Relaxed surfaces of HSb7Ba24B8O24 (Cm)

Miller indices refer to the conventional cell with roughly a = 19.1 Å, b = 11.0 Å, c = 14.4 Å, beta = 90.0°. A slab's termination, or an adsorbate's site, needn't be the most stable one. Unless it was free, the lattice is the bulk crystal's, which may come from another functional.

A (001) slab (8 B, 24 Ba, 1 H, 24 O and 7 Sb atoms), relaxed in r2SCAN with the first 28 atoms held:
64
Lattice="11.1454 0 0 -5.5727 9.694 0 0 0 30.4236" pbc="T T F"
Sb 0 0.185 13.606
Sb 5.573 0.182 13.587
Sb -2.789 5.022 13.575
Sb 2.789 5.022 13.575
Ba 0 3.388 15.204
Ba 5.573 3.371 15.207
Ba -2.767 8.272 15.184
Ba 2.767 8.272 15.184
O 4.366 7.326 17.114
O 6.78 7.326 17.114
Ba -2.787 5.036 17.211
Ba 2.787 5.036 17.211
O 5.573 5.247 17.229
B 5.573 6.637 17.165
Ba 0 0.145 17.307
Ba 5.573 0.157 17.348
O 2.767 0.4 17.29
O 8.379 0.4 17.29
B 2.775 1.792 17.279
B 8.37 1.792 17.279
O 1.569 2.487 17.28
O 3.978 2.487 17.264
O 7.167 2.487 17.264
O 9.577 2.487 17.28
O 0 5.257 17.252
B 0 6.652 17.275
O -1.207 7.341 17.282
O 1.207 7.341 17.282
Ba 8.358 1.793 8.129
O -1.232 2.7 9.733
O 6.804 2.702 9.733
O 2.787 9.683 9.734
Ba 2.787 5.027 9.826
Ba 5.399 0.077 9.946
Ba -2.789 5.232 9.927
Ba 0.17 0.077 9.954
B -0.018 3.401 9.989
B 5.589 3.402 9.99
B 2.786 8.281 9.995
O 1.142 2.688 10.097
O 4.428 2.69 10.092
O -0.052 4.764 10.087
O 5.623 4.765 10.096
O 1.589 7.629 10.093
O 3.984 7.632 10.108
O -3.982 7.568 10.219
O -1.595 7.568 10.209
B -2.788 8.257 10.24
O -2.789 9.635 10.223
Ba 8.356 1.808 11.966
Ba 2.788 1.884 11.97
Ba 0.071 6.596 11.968
Ba 5.502 6.596 11.981
Ba 2.805 8.24 19.25
Ba -2.879 8.263 19.236
Ba 5.664 3.393 19.296
Ba -0.028 3.504 19.276
H 5.471 8.229 19.859
Sb 5.527 0.106 20.897
Sb -2.763 5.159 20.884
Sb 2.792 5.058 21.047
Ba 5.688 6.849 22.026
Ba -0.103 6.725 22.308
Ba 3.14 1.844 22.454
